Relaxed structures from a DFT study of Sc(C2H4)Br2 adsorbed on Al/Sc-terminated Al3Sc(111)

They can include metastable forms and reference structures, such as a clean host or a free molecule. Learned potentials proposed many of the starting structures, and made any amorphous part.

A slab (Al48Br2C2H4Sc17), relaxed in rev-vdW-DF2 with the first 32 atoms held:
73
Lattice="11.5808 0 0 -5.7904 10.0292 0 0 0 25" pbc="T T F"
Sc 0 0 6
Al 2.895 0 6
Sc 5.79 0 6
Al 8.686 0 6
Al -1.448 2.507 6
Al 1.448 2.507 6
Al 4.343 2.507 6
Al 7.238 2.507 6
Sc -2.895 5.015 6
Al 0 5.015 6
Sc 2.895 5.015 6
Al 5.79 5.015 6
Al -4.343 7.522 6
Al -1.448 7.522 6
Al 1.448 7.522 6
Al 4.343 7.522 6
Al 1.448 0.836 8.364
Al 4.343 0.836 8.364
Al 7.238 0.836 8.364
Al 10.133 0.836 8.364
Sc 0 3.343 8.364
Al 2.895 3.343 8.364
Sc 5.79 3.343 8.364
Al 8.686 3.343 8.364
Al -1.448 5.85 8.364
Al 1.448 5.85 8.364
Al 4.343 5.85 8.364
Al 7.238 5.85 8.364
Sc -2.895 8.358 8.364
Al 0 8.358 8.364
Sc 2.895 8.358 8.364
Al 5.79 8.358 8.364
Sc 2.89 1.698 10.677
Sc 8.668 1.686 10.689
Al 4.354 4.17 10.75
Al -2.881 6.664 10.718
Sc 0.012 6.681 10.708
Al 2.872 6.717 10.744
Sc 5.755 6.686 10.726
Al -4.368 9.217 10.714
Al -0.029 1.676 10.843
Al 5.792 1.697 10.807
Al 1.383 4.142 10.773
Al -1.452 4.159 10.818
Al 7.215 4.159 10.814
Al -1.458 9.192 10.751
Al 1.444 9.216 10.809
Al 4.294 9.188 10.895
Al 2.849 0.031 12.946
Al -4.254 7.52 12.857
Sc 2.865 5.017 13.038
Al -1.431 7.516 13.045
Al 8.601 0.05 13.207
Al 1.419 2.521 13.241
Al 4.327 2.57 13.16
Al -0.001 4.96 13.205
Al 5.713 4.958 13.152
Al 1.508 7.538 13.196
Al 7.209 2.52 13.267
Al 10.126 2.493 13.274
Sc -2.914 5.076 13.333
Sc -0.102 10.013 13.325
Al 4.312 7.506 13.357
Sc 5.839 9.879 13.414
C 5.096 8.232 15.206
Sc -3.116 8.447 15.238
H 5.416 7.207 15.472
H 0.081 0.225 15.636
C 6.229 9.191 15.579
H 4.152 8.436 15.744
Br -3.21 5.906 15.995
Br -1.021 9.874 16
H -5.023 9.017 16.63

A slab (Al48Br2C2H4Sc17), relaxed in rev-vdW-DF2 with the first 32 atoms held:
73
Lattice="11.5808 0 0 -5.7904 10.0292 0 0 0 25" pbc="T T F"
Sc 0 0 6
Al 2.895 0 6
Sc 5.79 0 6
Al 8.686 0 6
Al -1.448 2.507 6
Al 1.448 2.507 6
Al 4.343 2.507 6
Al 7.238 2.507 6
Sc -2.895 5.015 6
Al 0 5.015 6
Sc 2.895 5.015 6
Al 5.79 5.015 6
Al -4.343 7.522 6
Al -1.448 7.522 6
Al 1.448 7.522 6
Al 4.343 7.522 6
Al 1.448 0.836 8.364
Al 4.343 0.836 8.364
Al 7.238 0.836 8.364
Al 10.133 0.836 8.364
Sc 0 3.343 8.364
Al 2.895 3.343 8.364
Sc 5.79 3.343 8.364
Al 8.686 3.343 8.364
Al -1.448 5.85 8.364
Al 1.448 5.85 8.364
Al 4.343 5.85 8.364
Al 7.238 5.85 8.364
Sc -2.895 8.358 8.364
Al 0 8.358 8.364
Sc 2.895 8.358 8.364
Al 5.79 8.358 8.364
Al 5.765 1.633 10.739
Sc 2.893 1.677 10.68
Sc 8.696 1.658 10.672
Al 4.356 4.157 10.734
Sc 0 6.685 10.694
Sc 5.799 6.668 10.738
Al 0.019 1.665 10.776
Al -1.464 4.205 10.771
Al 1.394 4.156 10.76
Al 7.219 4.184 10.783
Al -2.886 6.701 10.84
Al 2.903 6.72 10.768
Al -4.338 9.2 10.824
Al 1.443 9.171 10.795
Al 4.351 9.172 10.807
Al -1.482 9.171 10.855
Al 7.091 2.499 12.881
Al -1.312 2.614 12.967
Sc 2.889 5.018 13.03
Al 4.314 2.571 13.144
Al 2.882 9.893 13.056
Al 1.479 2.547 13.194
Al 0.007 5.018 13.227
Al 1.447 7.492 13.22
Al 4.338 7.469 13.234
Al -4.309 7.636 13.162
Al 2.883 0.017 13.252
Sc 5.837 0.035 13.346
Al 5.75 4.996 13.335
Al -1.478 7.519 13.28
Sc 11.502 0.077 13.361
Sc 8.592 4.881 13.373
Sc 8.619 1.866 15.132
C 6.857 4.886 15.195
H 6.047 4.213 15.531
C 8.191 4.217 15.532
H -2.56 4.966 15.614
H 6.705 5.859 15.692
Br 6.452 0.628 16.001
Br 10.839 0.722 16.006
H 8.162 3.782 16.556

A slab (Al48Br2C2H4Sc17), relaxed in rev-vdW-DF2 with the first 32 atoms held:
73
Lattice="11.5808 0 0 -5.7904 10.0292 0 0 0 25" pbc="T T F"
Sc 0 0 6
Al 2.895 0 6
Sc 5.79 0 6
Al 8.686 0 6
Al -1.448 2.507 6
Al 1.448 2.507 6
Al 4.343 2.507 6
Al 7.238 2.507 6
Sc -2.895 5.015 6
Al 0 5.015 6
Sc 2.895 5.015 6
Al 5.79 5.015 6
Al -4.343 7.522 6
Al -1.448 7.522 6
Al 1.448 7.522 6
Al 4.343 7.522 6
Al 1.448 0.836 8.364
Al 4.343 0.836 8.364
Al 7.238 0.836 8.364
Al 10.133 0.836 8.364
Sc 0 3.343 8.364
Al 2.895 3.343 8.364
Sc 5.79 3.343 8.364
Al 8.686 3.343 8.364
Al -1.448 5.85 8.364
Al 1.448 5.85 8.364
Al 4.343 5.85 8.364
Al 7.238 5.85 8.364
Sc -2.895 8.358 8.364
Al 0 8.358 8.364
Sc 2.895 8.358 8.364
Al 5.79 8.358 8.364
Sc 2.9 1.687 10.694
Sc 8.682 1.688 10.711
Al -1.427 4.15 10.746
Al -2.899 6.71 10.731
Sc -0.026 6.673 10.698
Al 2.885 6.677 10.721
Al 0.015 1.701 10.771
Al 5.784 1.706 10.814
Al 1.436 4.159 10.769
Al 4.351 4.173 10.8
Al 7.198 4.177 10.763
Sc 5.777 6.716 10.794
Al -4.294 9.182 10.788
Al -1.453 9.206 10.799
Al 1.448 9.215 10.751
Al 4.313 9.199 10.76
Al 1.427 7.533 12.924
Sc 8.683 5.016 13.04
Al 8.747 0.037 13.092
Al -0.077 4.948 13.137
Sc -5.736 10.005 13.097
Al 2.98 0.043 13.165
Al 1.439 2.494 13.233
Al 7.231 2.554 13.201
Sc 2.843 5.037 13.234
Al 5.809 4.97 13.183
Al -1.512 7.511 13.197
Al 4.287 7.532 13.184
Al -4.284 7.564 13.249
Al -1.418 2.517 13.266
Al 4.367 2.529 13.265
Sc 0.075 10.013 13.302
C 6.301 8.442 14.965
H -5.276 9.546 15.164
C 4.952 7.828 15.329
Sc 2.581 8.105 15.308
H -4.472 8.095 15.635
H 5.085 6.813 15.741
Br 2.337 5.566 15.92
Br 0.717 9.767 16.059
H 4.525 8.447 16.174

A slab (Al48Br2C2H4Sc17), relaxed in rev-vdW-DF2 with the first 32 atoms held:
73
Lattice="11.5808 0 0 -5.7904 10.0292 0 0 0 25" pbc="T T F"
Sc 0 0 6
Al 2.895 0 6
Sc 5.79 0 6
Al 8.686 0 6
Al -1.448 2.507 6
Al 1.448 2.507 6
Al 4.343 2.507 6
Al 7.238 2.507 6
Sc -2.895 5.015 6
Al 0 5.015 6
Sc 2.895 5.015 6
Al 5.79 5.015 6
Al -4.343 7.522 6
Al -1.448 7.522 6
Al 1.448 7.522 6
Al 4.343 7.522 6
Al 1.448 0.836 8.364
Al 4.343 0.836 8.364
Al 7.238 0.836 8.364
Al 10.133 0.836 8.364
Sc 0 3.343 8.364
Al 2.895 3.343 8.364
Sc 5.79 3.343 8.364
Al 8.686 3.343 8.364
Al -1.448 5.85 8.364
Al 1.448 5.85 8.364
Al 4.343 5.85 8.364
Al 7.238 5.85 8.364
Sc -2.895 8.358 8.364
Al 0 8.358 8.364
Sc 2.895 8.358 8.364
Al 5.79 8.358 8.364
Al 5.769 1.639 10.741
Sc 2.898 1.681 10.694
Sc 8.693 1.66 10.683
Al 4.358 4.157 10.74
Sc 0.001 6.685 10.69
Sc 5.795 6.67 10.726
Al 0.017 1.673 10.781
Al -1.462 4.206 10.781
Al 1.395 4.155 10.765
Al 7.216 4.186 10.796
Al -2.889 6.69 10.838
Al 2.901 6.715 10.766
Al -4.344 9.214 10.798
Al 1.443 9.169 10.781
Al 4.352 9.174 10.794
Al -1.485 9.169 10.85
Al 7.083 2.495 12.902
Al -1.313 2.618 12.989
Sc 2.891 5.012 13.035
Al 2.891 9.869 13.025
Al -4.325 7.668 13.091
Al 1.48 2.549 13.202
Al 4.332 2.573 13.189
Al 1.456 7.473 13.194
Al 4.338 7.467 13.223
Al 2.886 0.011 13.259
Sc 5.842 0.011 13.319
Al -0.003 5.021 13.261
Al 5.745 5.018 13.335
Al -1.478 7.511 13.261
Sc 11.5 0.079 13.356
Sc 8.581 4.889 13.373
Sc 8.609 1.76 15.126
C 7.06 5.143 15.111
H 7.717 6.037 15.231
C 7.786 3.879 15.529
H 6.176 5.392 15.724
H 7.003 3.137 15.817
Br 6.546 0.282 15.961
Br 10.867 0.69 16.01
H 8.436 4.046 16.418

A slab (Al48Br2C2H4Sc17), relaxed in rev-vdW-DF2 with the first 32 atoms held:
73
Lattice="11.5808 0 0 -5.7904 10.0292 0 0 0 25" pbc="T T F"
Sc 0 0 6
Al 2.895 0 6
Sc 5.79 0 6
Al 8.686 0 6
Al -1.448 2.507 6
Al 1.448 2.507 6
Al 4.343 2.507 6
Al 7.238 2.507 6
Sc -2.895 5.015 6
Al 0 5.015 6
Sc 2.895 5.015 6
Al 5.79 5.015 6
Al -4.343 7.522 6
Al -1.448 7.522 6
Al 1.448 7.522 6
Al 4.343 7.522 6
Al 1.448 0.836 8.364
Al 4.343 0.836 8.364
Al 7.238 0.836 8.364
Al 10.133 0.836 8.364
Sc 0 3.343 8.364
Al 2.895 3.343 8.364
Sc 5.79 3.343 8.364
Al 8.686 3.343 8.364
Al -1.448 5.85 8.364
Al 1.448 5.85 8.364
Al 4.343 5.85 8.364
Al 7.238 5.85 8.364
Sc -2.895 8.358 8.364
Al 0 8.358 8.364
Sc 2.895 8.358 8.364
Al 5.79 8.358 8.364
Sc 2.891 1.688 10.7
Sc 8.687 1.671 10.714
Al -2.914 6.679 10.739
Sc -0.001 6.685 10.698
Sc 5.779 6.687 10.706
Al -1.454 9.213 10.744
Al -0.009 1.704 10.792
Al 5.803 1.693 10.811
Al -1.448 4.162 10.795
Al 1.41 4.16 10.768
Al 4.38 4.159 10.77
Al 7.227 4.16 10.811
Al 2.893 6.724 10.762
Al -4.321 9.184 10.765
Al 1.462 9.2 10.793
Al 4.308 9.188 10.78
Al -1.481 7.528 12.948
Al 2.882 0.045 13.082
Sc 2.898 5.006 13.056
Al 7.2 7.527 13.095
Sc -5.766 10.007 13.147
Al 1.432 2.517 13.248
Al 4.365 2.543 13.202
Al 0.035 4.97 13.177
Al 5.767 4.979 13.203
Al 1.502 7.504 13.163
Al 4.299 7.52 13.196
Al -1.431 2.517 13.263
Al 7.236 2.507 13.272
Sc -2.891 5.072 13.298
Sc -0.041 9.99 13.289
Al 2.894 10.004 13.253
H 0.434 0.268 15.424
Sc -2.695 8.261 15.374
H 5.625 8.569 15.859
C -5.174 9.325 15.915
Br -2.733 5.724 16.027
Br -0.439 9.421 16.002
C -4.204 9.277 16.892
H 2.22 0.119 17.091
H -4.209 8.483 17.645
